Relaxed point defects in Y2O3 (Pnma)

Each is one defect in a periodic cell, named by the atoms that it adds and removes. Nearby atoms may have rearranged, and its site needn't be the most stable one. Unless it was free, the lattice is the bulk crystal's, which may come from another functional.

One interstitial S atom (O72SY48, charge +2), loosely relaxed in r2SCAN:
121
Lattice="5.9752 -9.9441 0 5.9752 9.9441 0 0 0 12.9259" pbc="T T T"
Y 3.456 5.681 0.304
O 7.071 -4.16 0.721
Y 4.353 -4.136 0.671
Y 10.493 -0.895 0.729
Y 4.43 -0.785 0.67
Y 4.499 2.523 0.715
Y 10.369 2.454 0.666
O 6.785 -7.408 0.765
O 6.811 -0.877 0.78
O 0.894 -0.779 0.798
O 6.837 2.511 0.801
O 6.969 5.748 0.929
O 3.165 -2.438 1.424
O 9.113 0.775 1.356
O 3.161 0.882 1.385
O 9.137 4.131 1.447
S 5.565 6.333 1.392
O 9.247 -2.505 1.625
O 3.239 4.067 1.662
Y 1.108 0.92 2.521
Y 7.09 -5.797 2.575
Y 7.126 -2.481 2.565
Y 7.091 0.776 2.551
O 5.304 -4.123 2.744
Y 7.187 4.01 2.656
Y 7.274 7.684 2.721
O 5.234 -7.455 2.826
O 5.247 -0.799 2.828
O 11.26 -0.72 2.873
O 5.284 2.454 2.855
O 5.489 5.754 2.907
O 8.259 -4.147 3.633
O 8.229 -0.813 3.637
O 8.251 2.395 3.638
O 8.317 5.826 3.624
O 2.288 -0.639 3.678
O 2.224 2.487 3.655
Y 4.154 -5.774 3.922
Y 10.1 -2.398 3.947
Y 4.1 0.838 3.919
Y 10.079 0.868 3.932
Y 4.088 4.09 3.919
Y 4.209 -2.479 3.953
O 6.227 4.155 4.944
O 6.248 7.504 4.946
O 6.178 -5.771 4.975
O 6.207 -2.486 4.965
O 6.12 0.83 5.096
O 6.084 -9.085 5.155
O 9.806 -0.858 5.65
O 3.841 2.533 5.642
O 3.91 5.829 5.629
O 3.889 -4.119 5.661
O 3.844 -0.857 5.67
O 9.798 2.544 5.657
Y 7.473 5.82 5.743
Y 7.404 -7.439 5.803
Y 7.461 -4.132 5.76
Y 7.413 -0.817 5.806
Y 7.417 2.49 5.816
Y 1.447 -0.784 5.852
Y 4.551 0.847 7.111
Y 10.523 0.838 7.11
Y 4.52 4.161 7.142
Y 4.507 -5.787 7.152
O 8.108 -5.767 7.246
Y 4.51 -2.471 7.174
Y 4.518 7.47 7.165
O 2.125 -2.501 7.271
O 8.108 -2.497 7.259
O 8.142 0.836 7.265
O 2.173 0.864 7.273
O 8.095 4.192 7.258
O 5.832 2.511 7.835
O 5.837 9.119 7.84
O 5.786 -7.451 7.877
O 5.741 -4.131 7.932
O 5.805 -0.809 7.864
O 5.757 5.814 7.963
Y 7.8 -4.133 8.981
Y 1.861 -0.808 9.028
Y 7.857 -0.807 9.01
Y 1.872 2.486 9.005
Y 7.818 2.486 9.009
Y 7.804 5.812 8.972
O 3.663 -5.798 9.305
O 3.677 -2.462 9.315
O 9.702 -2.457 9.283
O 9.704 0.809 9.295
O 3.738 0.856 9.294
O 3.72 4.134 9.269
O 6.59 -5.832 10.009
O 6.61 -2.429 10.018
O 0.725 0.833 10.082
O 6.706 0.843 10.084
O 6.678 4.139 10.11
O 6.707 7.488 10.111
Y 4.82 -7.486 10.312
Y 4.791 -4.133 10.323
Y 4.848 -0.779 10.325
Y 4.865 5.807 10.313
Y 10.815 -0.827 10.391
Y 4.82 2.509 10.388
O 8.531 -4.145 11.232
O 8.726 -0.868 11.438
O 2.726 2.541 11.419
O 2.814 -0.797 11.484
O 8.774 2.482 11.497
O 2.771 -4.139 11.602
Y 7.25 -5.88 12.084
O 5.043 -5.785 12.11
O 5.07 -2.498 12.117
Y 7.304 -2.412 12.098
O 11.095 0.795 12.123
O 5.136 0.864 12.126
O 5.011 4.224 12.147
O 5.075 7.346 12.129
Y 1.579 -2.413 12.215
Y 1.548 0.854 12.243
Y 7.493 4.097 12.202
Y 7.543 0.817 12.257

One interstitial S atom (O72SY48, charge +4), loosely relaxed in r2SCAN:
121
Lattice="5.9752 -9.9441 0 5.9752 9.9441 0 0 0 12.9259" pbc="T T T"
Y 10.78 -0.863 0.359
Y 4.424 -4.15 0.634
Y 4.416 2.489 0.631
Y 10.41 2.526 0.62
Y 4.425 5.753 0.628
Y 4.205 -0.828 0.701
O 6.784 -7.475 0.802
O 6.774 -4.183 0.837
O 0.972 -0.844 0.753
O 6.766 2.524 0.84
O 6.792 5.815 0.804
O 7.252 -0.813 1.053
O 3.099 -2.545 1.429
O 3.08 0.884 1.41
O 3.126 4.137 1.385
O 9.11 4.139 1.392
O 8.922 -2.565 1.539
S 8.712 -0.774 1.634
O 8.871 0.92 1.587
Y 7.058 -5.904 2.55
Y 1.062 0.815 2.518
Y 7.06 4.24 2.549
Y 7.054 7.463 2.524
Y 6.863 -2.753 2.698
O 5.197 -0.816 2.742
O 11.159 -0.82 2.711
Y 6.819 1.095 2.729
O 5.184 -7.465 2.816
O 5.146 -4.161 2.846
O 5.125 2.503 2.849
O 5.192 5.8 2.817
O 8.376 -0.823 3.177
O 2.196 -0.826 3.626
O 2.179 2.426 3.647
O 8.166 5.849 3.647
O 8.165 -4.246 3.654
O 8.154 2.587 3.666
Y 4.046 -5.78 3.916
Y 3.998 -2.47 3.921
Y 3.971 0.816 3.926
Y 4.046 4.128 3.919
Y 10.107 -2.552 3.955
Y 10.107 0.902 3.977
O 6.242 -2.467 4.909
O 6.223 0.817 4.933
O 6.067 -9.142 5.107
O 6.087 -5.818 5.088
O 6.082 4.161 5.095
O 6.073 7.483 5.091
O 9.622 -0.83 5.524
O 3.826 -4.095 5.645
O 3.844 -0.83 5.631
O 3.815 2.442 5.645
O 3.797 5.811 5.647
O 9.774 2.479 5.653
Y 7.382 -7.467 5.822
Y 7.406 -4.17 5.826
Y 1.422 -0.831 5.826
Y 7.405 2.518 5.835
Y 7.385 5.81 5.816
Y 7.33 -0.83 5.942
Y 4.542 -5.796 7.107
Y 10.479 0.835 7.126
Y 4.54 4.138 7.106
Y 4.499 7.45 7.119
Y 4.505 -2.49 7.156
Y 4.51 0.834 7.152
O 8.129 -5.821 7.27
O 2.152 -2.47 7.283
O 8.121 -2.506 7.3
O 2.153 0.81 7.283
O 8.125 0.847 7.3
O 8.134 4.171 7.271
O 5.875 -0.83 7.775
O 5.791 -7.473 7.887
O 5.812 -4.137 7.88
O 5.817 2.481 7.874
O 5.788 5.815 7.886
O 5.759 9.113 7.888
Y 7.872 -4.157 9.016
Y 1.966 -0.828 9.02
Y 7.872 -0.831 9.045
Y 1.901 2.488 9.001
Y 7.876 2.499 9.013
Y 7.873 5.797 8.997
O 3.753 -5.801 9.298
O 3.776 -2.473 9.322
O 9.714 -2.475 9.311
O 3.778 0.808 9.319
O 9.715 0.815 9.315
O 3.751 4.134 9.295
O 6.75 -5.812 10.094
O 6.741 -2.487 10.113
O 0.798 0.815 10.068
O 6.741 0.831 10.108
O 6.754 4.151 10.096
O 6.78 7.472 10.064
Y 10.933 -0.832 10.18
Y 4.906 -7.453 10.328
Y 4.897 -4.173 10.339
Y 4.892 2.508 10.337
Y 4.905 5.785 10.325
Y 4.906 -0.833 10.453
O 2.876 -0.831 11.542
O 2.899 2.488 11.545
O 2.909 -4.154 11.552
O 8.828 -4.148 11.558
O 8.833 2.484 11.573
O 8.846 -0.828 11.665
O 5.159 -5.825 12.115
O 11.173 0.865 12.087
O 5.155 4.156 12.112
O 5.207 7.386 12.066
Y 7.542 -2.552 12.222
Y 1.611 -2.529 12.205
O 5.228 0.723 12.241
Y 1.604 0.86 12.213
Y 7.526 0.893 12.211
Y 7.53 -5.814 12.279
O 5.237 -2.377 12.253
Y 7.528 4.154 12.282

One interstitial S atom (O72SY48, charge +6), loosely relaxed in r2SCAN:
121
Lattice="5.9752 -9.9441 0 5.9752 9.9441 0 0 0 12.9259" pbc="T T T"
Y 10.74 -0.83 0.168
Y 4.507 -7.377 0.595
Y 4.428 -4.131 0.631
Y 4.428 2.474 0.632
Y 4.508 5.72 0.596
Y 4.193 -0.829 0.701
O 6.819 -7.415 0.814
O 6.819 5.756 0.813
O 6.852 -4.113 0.882
O 0.81 -0.829 0.902
O 6.851 2.455 0.883
O 7.347 -0.829 1.213
O 9.093 -2.234 1.347
O 9.093 0.576 1.347
O 3.047 -2.546 1.367
O 3.047 0.888 1.367
O 9.16 4.127 1.428
O 3.185 4.159 1.427
S 8.82 -0.829 1.941
O 10.407 -0.829 2.539
Y 1.113 0.902 2.529
Y 7.088 7.384 2.527
Y 7.11 -5.838 2.559
Y 7.11 4.179 2.558
Y 6.761 -2.694 2.726
Y 6.762 1.036 2.727
O 5.191 -7.505 2.799
O 5.125 -4.117 2.837
O 5.154 -0.829 2.761
O 5.125 2.458 2.838
O 5.191 5.847 2.799
O 8.229 -0.829 3.35
O 8.212 -4.094 3.62
O 2.168 -0.83 3.616
O 8.212 2.436 3.62
O 2.23 2.47 3.64
O 8.205 5.817 3.639
Y 4.086 -5.755 3.898
Y 4.086 4.097 3.899
Y 3.968 -2.461 3.972
Y 3.967 0.803 3.973
Y 10.1 -2.653 4.094
Y 10.099 0.995 4.094
O 6.118 -9.145 4.998
O 6.152 -5.802 4.986
O 6.193 -2.464 4.952
O 6.192 0.806 4.953
O 6.152 4.143 4.986
O 6.119 7.487 4.998
O 3.833 -4.108 5.646
O 3.821 -0.829 5.64
O 9.679 -0.829 5.575
O 3.833 2.451 5.647
O 9.798 2.519 5.675
O 3.823 5.768 5.675
Y 7.402 -7.455 5.817
Y 7.402 -4.167 5.826
Y 1.429 -0.828 5.83
Y 7.402 2.508 5.827
Y 7.403 5.796 5.817
Y 7.343 -0.829 5.972
Y 4.53 -5.782 7.129
Y 4.53 4.125 7.129
Y 4.53 -2.487 7.164
Y 4.53 0.828 7.164
Y 10.478 0.844 7.167
Y 4.502 7.442 7.167
O 8.124 -5.82 7.266
O 2.156 -2.477 7.273
O 8.136 -2.516 7.294
O 2.156 0.819 7.273
O 8.137 0.857 7.294
O 8.124 4.161 7.265
O 5.891 -0.829 7.784
O 5.798 -7.461 7.878
O 5.829 -4.138 7.866
O 5.828 2.48 7.865
O 5.798 5.804 7.879
O 5.77 9.115 7.88
Y 7.868 -4.162 9.004
Y 2.003 -0.829 9.01
Y 1.905 2.484 9.002
Y 7.868 2.503 9.004
Y 7.881 5.802 9.001
Y 7.887 -0.829 9.078
O 3.753 -5.791 9.3
O 3.785 -2.459 9.329
O 9.736 -2.486 9.304
O 3.785 0.802 9.329
O 9.737 0.828 9.304
O 3.753 4.131 9.299
O 6.761 -5.807 10.102
O 6.745 -2.496 10.12
Y 10.988 -0.83 10.095
O 0.826 0.803 10.055
O 6.745 0.838 10.12
O 6.762 4.149 10.101
O 6.802 7.483 10.054
Y 4.924 -7.438 10.314
Y 4.904 -4.162 10.34
Y 4.905 2.503 10.342
Y 4.922 5.779 10.313
Y 4.913 -0.829 10.465
O 2.915 -4.154 11.562
O 8.875 -4.122 11.614
O 2.868 -0.829 11.61
O 8.851 -0.829 11.588
O 2.915 2.496 11.563
O 8.875 2.464 11.615
O 11.225 0.921 12.045
O 5.249 7.364 12.043
O 5.19 -5.774 12.133
O 5.19 4.117 12.133
Y 1.624 -2.541 12.225
Y 7.542 -2.523 12.224
Y 1.624 0.883 12.225
Y 7.541 0.865 12.223
Y 7.562 -5.791 12.272
O 5.247 -2.366 12.269
O 5.247 0.708 12.269
Y 7.562 4.131 12.272

One interstitial S atom (O72SY48, charge -1, atomic moments summing to 0.8 μB), relaxed in r2SCAN:
121
Lattice="5.9752 -9.9441 0 5.9752 9.9441 0 0 0 12.9259" pbc="T T T"
Y 4.463 -7.392 0.627
Y 4.463 5.734 0.628
O 6.879 -4.177 0.74
O 0.744 -0.829 0.738
Y 4.438 -0.829 0.682
Y 10.406 -0.829 0.651
O 6.879 2.519 0.741
O 6.771 -7.429 0.751
Y 4.488 -4.031 0.804
O 6.982 -0.828 0.771
Y 4.488 2.373 0.804
O 6.771 5.771 0.751
O 2.899 -2.489 1.05
O 2.899 0.831 1.049
O 9.185 -2.549 1.322
O 9.186 0.89 1.324
O 3.144 4.084 1.322
O 9.119 4.202 1.322
O 5.118 -2.17 2.253
O 5.118 0.514 2.254
Y 7.14 -2.79 2.418
Y 1.187 0.774 2.43
Y 7.14 1.131 2.418
Y 7.162 7.512 2.43
Y 7.127 -5.959 2.525
Y 7.127 4.3 2.525
O 5.317 -7.497 2.848
O 5.316 5.839 2.848
O 5.385 -4.557 2.869
O 11.306 -0.829 2.866
O 5.385 2.899 2.869
O 2.35 -0.829 3.564
O 2.312 2.376 3.623
O 8.288 5.91 3.623
O 8.264 -4.305 3.658
S 8.295 -0.829 3.699
O 8.264 2.646 3.658
Y 4.134 -5.844 3.984
Y 4.146 -2.562 4.049
Y 10.268 -2.565 3.962
Y 4.146 0.905 4.049
Y 10.268 0.906 3.962
Y 4.134 4.186 3.984
O 6.159 -9.131 5.179
O 6.143 -5.848 5.23
O 6.084 -2.519 5.214
O 6.084 0.86 5.214
O 6.143 4.19 5.23
O 6.16 7.472 5.18
O 9.772 -0.829 5.611
O 3.839 -4.204 5.699
O 3.869 -0.829 5.657
O 9.842 2.44 5.688
O 3.839 2.546 5.699
O 3.867 5.846 5.688
Y 7.459 -4.151 5.83
Y 1.505 -0.829 5.822
Y 7.458 2.493 5.829
Y 1.491 2.484 5.863
Y 7.467 5.802 5.862
Y 7.254 -0.829 6.097
Y 4.606 -5.814 7.162
Y 4.555 -2.518 7.187
Y 10.56 0.843 7.17
Y 4.555 0.86 7.187
Y 4.606 4.156 7.162
Y 4.585 7.442 7.171
O 8.181 -5.783 7.302
O 2.221 -2.478 7.281
O 8.172 -2.49 7.329
O 2.221 0.82 7.281
O 8.172 0.831 7.329
O 8.182 4.124 7.302
O 5.858 9.115 7.804
O 5.871 -7.476 7.89
O 5.862 -4.143 7.895
O 5.834 -0.829 7.906
O 5.862 2.485 7.895
O 5.871 5.817 7.891
Y 1.956 -0.829 9.045
Y 7.907 -4.151 9.053
Y 7.968 -0.829 9.149
Y 1.954 2.491 9.071
Y 7.907 2.493 9.053
Y 7.929 5.794 9.071
O 3.8 -5.815 9.304
O 3.801 -2.486 9.306
O 9.784 -2.478 9.307
O 3.801 0.828 9.305
O 9.783 0.821 9.307
O 3.8 4.156 9.304
O 0.755 0.812 10.019
O 6.731 7.475 10.019
O 6.75 -5.799 10.085
O 6.784 -2.478 10.094
O 6.784 0.82 10.094
O 6.75 4.141 10.085
Y 4.923 -7.455 10.361
Y 4.906 -4.147 10.428
Y 4.917 -0.829 10.392
Y 10.934 -0.829 10.37
Y 4.906 2.489 10.428
Y 4.923 5.796 10.361
O 2.767 -4.138 11.342
O 2.784 -0.829 11.349
O 2.767 2.48 11.341
O 8.837 -0.829 11.427
O 8.834 -4.153 11.463
O 8.835 2.495 11.465
O 5.146 -5.729 12.115
O 5.171 -2.483 12.094
O 5.17 0.824 12.094
O 11.122 0.846 12.073
O 5.146 4.071 12.115
O 5.148 7.44 12.073
Y 7.568 -5.812 12.242
Y 1.552 -2.484 12.193
Y 7.572 -2.478 12.242
Y 1.552 0.826 12.193
Y 7.572 0.82 12.241
Y 7.568 4.153 12.242

One interstitial S atom (O72SY48, charge +1, atomic moments summing to 0.8 μB), loosely relaxed in r2SCAN:
121
Lattice="5.9752 -9.9441 0 5.9752 9.9441 0 0 0 12.9259" pbc="T T T"
Y 4.409 -4.142 0.649
Y 10.408 2.491 0.635
Y 4.402 5.781 0.619
Y 4.429 -0.826 0.665
Y 10.413 -0.834 0.671
Y 4.422 2.467 0.678
O 6.809 -7.484 0.791
O 6.798 -4.14 0.805
O 0.836 -0.838 0.81
O 6.819 -0.82 0.808
O 6.804 2.465 0.814
O 6.799 5.832 0.784
O 3.105 4.114 1.334
O 3.128 0.814 1.409
O 9.152 0.829 1.428
O 9.089 4.139 1.351
O 3.173 -2.477 1.46
O 9.153 -2.493 1.457
Y 7.081 -5.813 2.517
Y 1.134 0.814 2.549
Y 7.065 0.82 2.525
Y 7.062 4.126 2.546
Y 7.071 7.414 2.52
Y 7.047 -2.504 2.569
O 5.212 -7.408 2.78
O 5.217 -4.162 2.814
O 5.22 -0.792 2.823
O 5.219 2.451 2.847
O 5.181 5.702 2.766
O 11.216 -0.848 2.853
O 8.221 -4.195 3.599
O 8.247 -0.814 3.605
O 2.297 2.501 3.642
O 8.234 2.489 3.601
O 8.23 5.759 3.597
O 2.175 -0.906 3.716
Y 10.011 -2.555 3.786
Y 4.066 -2.501 3.84
Y 10.04 0.862 3.813
Y 4.106 -5.787 3.869
Y 4.104 4.128 3.915
Y 4.113 0.834 3.958
O 6.095 -8.966 4.856
O 6.291 -2.507 4.871
O 6.029 7.226 4.852
O 6.174 4.128 4.994
O 6.119 -5.819 5.055
O 6.229 0.852 5.081
O 3.852 -4.095 5.629
Y 0.72 -0.899 5.615
O 4.245 -0.936 5.552
O 9.943 -0.83 5.625
Y 7.428 -7.442 5.734
Y 7.507 -0.875 5.703
Y 7.517 2.549 5.746
O 9.793 2.476 5.671
O 3.772 5.75 5.666
Y 7.455 5.795 5.744
Y 7.398 -4.168 5.777
O 3.925 2.445 5.756
S 2.972 -0.003 6.459
Y 4.535 -5.777 7.133
Y 10.388 -2.553 7.168
O 2.026 -2.456 7.156
Y 4.5 -2.503 7.178
O 8.111 -2.477 7.239
Y 10.402 0.874 7.205
Y 4.479 4.147 7.164
O 8.162 4.195 7.243
O 8.081 -5.848 7.279
O 7.97 0.821 7.282
Y 5.231 0.895 7.29
O 1.713 0.938 7.361
O 5.703 9.09 7.828
O 5.812 -4.126 7.858
O 5.753 5.812 7.922
O 5.642 -7.438 8.035
O 5.911 2.714 8.043
O 5.832 -0.979 8.059
Y 7.826 -4.16 9.038
Y 1.84 -0.839 8.955
Y 7.827 5.813 8.995
Y 7.865 -0.864 9.097
Y 1.894 2.499 9.071
Y 7.898 2.55 9.123
O 3.783 0.907 9.194
O 3.71 -5.753 9.31
O 3.657 -2.502 9.267
O 9.671 -2.49 9.31
O 9.662 0.813 9.305
O 3.704 4.179 9.312
O 6.717 -5.784 10.095
O 6.719 -2.54 10.129
O 0.736 0.793 10.086
O 6.694 0.848 10.057
O 6.749 4.233 10.141
O 6.71 7.489 10.063
Y 4.888 -7.441 10.338
Y 4.847 -4.133 10.389
Y 4.823 -0.816 10.36
Y 10.84 -0.822 10.386
Y 4.866 2.526 10.39
Y 4.869 5.816 10.363
O 2.824 -0.818 11.494
O 8.755 -0.829 11.48
O 2.786 2.474 11.451
O 8.758 2.49 11.457
O 2.85 -4.117 11.573
O 8.815 -4.141 11.556
O 5.134 -5.803 12.102
O 5.121 -2.464 12.118
O 5.122 0.834 12.1
O 11.09 0.816 12.102
O 5.133 4.111 12.125
O 5.126 7.478 12.097
Y 1.533 -2.47 12.229
Y 1.529 0.822 12.245
Y 7.495 0.832 12.24
Y 7.523 -5.806 12.263
Y 7.498 -2.49 12.273
Y 7.53 4.161 12.289

One interstitial S atom (O72SY48, charge +3, atomic moments summing to 0.9 μB), loosely relaxed in r2SCAN:
121
Lattice="5.9752 -9.9441 0 5.9752 9.9441 0 0 0 12.9259" pbc="T T T"
Y 3.472 5.702 0.317
O 7.088 -4.156 0.722
Y 4.352 -4.138 0.669
Y 10.46 -0.869 0.711
Y 4.432 -0.784 0.667
Y 4.486 2.526 0.709
Y 10.37 2.461 0.659
O 6.78 -7.405 0.778
O 6.811 -0.881 0.788
O 0.88 -0.827 0.797
O 6.833 2.509 0.804
O 6.952 5.762 0.914
O 3.126 0.879 1.349
O 3.163 -2.44 1.417
O 9.105 0.783 1.353
O 9.118 4.134 1.426
S 5.617 6.364 1.372
O 9.259 -2.505 1.635
O 3.24 4.084 1.663
Y 1.098 0.956 2.533
Y 7.085 -5.778 2.576
Y 7.129 -2.485 2.564
Y 7.085 0.76 2.554
O 5.304 -4.127 2.743
Y 1.336 -2.198 2.73
Y 7.187 3.971 2.655
O 5.232 -7.446 2.823
O 5.246 -0.8 2.827
O 5.276 2.443 2.85
O 5.439 5.719 2.791
O 11.259 -0.726 2.857
O 8.257 -4.143 3.642
O 8.23 -0.82 3.641
O 8.251 2.385 3.639
O 8.285 5.83 3.603
O 2.294 -0.599 3.688
O 2.225 2.507 3.657
Y 4.156 -5.778 3.92
Y 4.109 0.833 3.933
Y 10.078 0.87 3.929
Y 4.072 4.069 3.929
Y 4.225 -2.484 3.955
Y 10.082 -2.386 3.956
O 6.223 4.151 4.916
O 6.254 7.5 4.888
O 6.165 -5.766 4.993
O 6.201 -2.49 4.977
O 6.084 -9.082 5.145
O 6.118 0.823 5.103
O 3.867 -4.122 5.635
O 9.812 -0.861 5.647
O 3.84 2.53 5.641
O 3.921 5.829 5.62
O 3.839 -0.864 5.673
O 9.791 2.542 5.655
Y 7.459 5.819 5.731
Y 7.397 -7.434 5.809
Y 7.457 -4.133 5.776
Y 7.416 -0.821 5.809
Y 7.413 2.486 5.818
Y 1.441 -0.782 5.854
Y 4.505 -5.787 7.144
Y 4.549 0.844 7.116
Y 10.519 0.839 7.108
Y 4.505 -2.475 7.168
Y 4.514 4.161 7.153
Y 4.509 7.465 7.177
O 8.115 -5.766 7.257
O 2.112 -2.502 7.263
O 8.114 -2.495 7.269
O 8.14 0.832 7.266
O 2.167 0.859 7.274
O 8.087 4.194 7.251
O 5.831 2.51 7.835
O 5.829 9.119 7.845
O 5.787 -7.447 7.868
O 5.759 -4.132 7.902
O 5.797 -0.816 7.872
O 5.754 5.813 7.964
Y 7.808 -4.135 8.998
Y 1.86 -0.8 9.028
Y 7.856 -0.81 9.005
Y 1.875 2.489 9.007
Y 7.816 2.482 9.007
Y 7.8 5.809 8.963
O 3.664 -5.799 9.299
O 3.672 -2.471 9.307
O 9.701 -2.46 9.303
O 9.704 0.811 9.294
O 3.738 0.861 9.292
O 3.722 4.134 9.289
O 6.595 -5.827 10.012
O 6.616 -2.435 10.025
O 0.728 0.843 10.086
O 6.716 0.831 10.09
O 6.676 4.132 10.117
O 6.696 7.499 10.114
Y 4.83 -7.481 10.308
Y 4.786 -4.137 10.321
Y 4.851 -0.782 10.317
Y 4.874 5.803 10.327
Y 10.818 -0.809 10.372
Y 4.826 2.498 10.387
O 8.545 -4.149 11.277
O 8.765 -0.875 11.49
O 2.821 -0.786 11.472
O 2.745 2.539 11.451
O 8.782 2.475 11.497
O 2.778 -4.148 11.615
Y 7.253 -5.887 12.094
O 5.045 -5.78 12.109
O 5.066 -2.497 12.117
Y 7.304 -2.407 12.106
O 11.107 0.795 12.127
O 5.142 0.861 12.128
Y 1.608 -2.406 12.183
Y 7.511 4.08 12.199
O 5.026 4.254 12.191
O 5.102 7.288 12.177
Y 7.54 0.815 12.263
Y 1.553 0.853 12.257

One interstitial S atom (O72SY48, charge +5, atomic moments summing to 0.8 μB), loosely relaxed in r2SCAN:
121
Lattice="5.9752 -9.9441 0 5.9752 9.9441 0 0 0 12.9259" pbc="T T T"
Y 10.79 -0.833 0.369
Y 4.473 -7.383 0.597
Y 4.42 -4.14 0.628
Y 4.419 2.481 0.628
Y 4.473 5.724 0.598
Y 4.192 -0.829 0.696
O 6.799 -7.456 0.803
O 0.966 -0.832 0.762
O 6.802 5.797 0.802
O 6.81 -4.141 0.857
O 6.808 2.481 0.859
O 7.236 -0.828 1.074
O 3.086 -2.546 1.421
O 3.079 0.887 1.412
O 3.143 4.148 1.393
O 9.12 4.137 1.395
O 8.957 -2.432 1.521
O 8.953 0.774 1.526
S 8.643 -0.826 1.69
Y 1.067 0.825 2.522
Y 7.078 4.24 2.549
Y 7.046 7.459 2.523
Y 7.077 -5.903 2.551
Y 6.793 -2.758 2.737
O 5.184 -0.826 2.746
O 11.101 -0.828 2.695
Y 6.788 1.097 2.741
O 5.186 -7.487 2.804
O 5.129 -4.156 2.841
O 5.125 2.495 2.842
O 5.187 5.827 2.803
O 8.324 -0.83 3.196
O 8.178 -4.192 3.633
O 2.178 -0.828 3.629
O 2.187 2.432 3.645
O 8.177 2.531 3.634
O 8.164 5.849 3.645
Y 4.063 -5.789 3.907
Y 3.956 -2.47 3.932
Y 3.952 0.812 3.935
Y 4.063 4.132 3.908
Y 10.117 -2.556 3.999
Y 10.116 0.899 4.001
O 6.211 -2.474 4.926
O 6.207 0.816 4.931
O 6.07 -9.14 5.102
O 6.109 -5.811 5.056
O 6.108 4.152 5.056
O 6.074 7.481 5.096
O 9.619 -0.83 5.529
O 3.818 -4.103 5.636
O 3.827 -0.83 5.629
O 3.816 2.446 5.638
O 3.806 5.797 5.648
O 9.78 2.49 5.65
Y 7.385 -7.466 5.82
Y 7.413 -4.168 5.826
Y 1.416 -0.829 5.839
Y 7.411 2.509 5.827
Y 7.387 5.808 5.819
Y 7.322 -0.829 5.944
Y 4.536 -5.789 7.109
Y 10.478 0.841 7.137
Y 4.535 4.132 7.109
Y 4.501 7.443 7.138
Y 4.505 -2.494 7.151
Y 4.506 0.834 7.151
O 8.125 -5.821 7.267
O 2.148 -2.472 7.285
O 8.123 -2.505 7.293
O 2.149 0.813 7.286
O 8.125 0.846 7.293
O 8.125 4.163 7.266
O 5.874 -0.83 7.766
O 5.784 -7.466 7.889
O 5.816 -4.137 7.871
O 5.817 2.479 7.866
O 5.784 5.808 7.891
O 5.753 9.114 7.892
Y 7.871 -4.163 9.002
Y 1.958 -0.829 9.026
Y 7.864 -0.83 9.022
Y 1.899 2.486 9.001
Y 7.87 2.504 9.002
Y 7.875 5.799 8.998
O 3.749 -5.8 9.293
O 3.772 -2.468 9.319
O 9.708 -2.469 9.32
O 3.774 0.81 9.319
O 9.708 0.812 9.32
O 3.75 4.136 9.292
O 6.755 -5.805 10.097
O 6.741 -2.488 10.1
O 0.79 0.82 10.071
O 6.742 0.83 10.1
O 6.756 4.148 10.097
O 6.766 7.465 10.071
Y 10.93 -0.83 10.199
Y 4.909 -7.447 10.313
Y 4.891 -4.169 10.327
Y 4.894 2.508 10.33
Y 4.906 5.786 10.31
Y 4.902 -0.83 10.451
O 2.871 -0.83 11.545
O 2.907 -4.151 11.555
O 8.851 -4.144 11.581
O 2.907 2.491 11.552
O 8.855 2.483 11.586
O 8.852 -0.828 11.737
O 5.175 -5.799 12.12
O 11.18 0.881 12.092
O 5.175 4.142 12.12
O 5.204 7.4 12.09
Y 7.526 -2.553 12.188
Y 1.604 -2.522 12.211
O 5.228 -2.378 12.246
O 5.228 0.72 12.245
Y 1.604 0.863 12.213
Y 7.525 0.896 12.188
Y 7.545 -5.81 12.278
Y 7.545 4.148 12.278
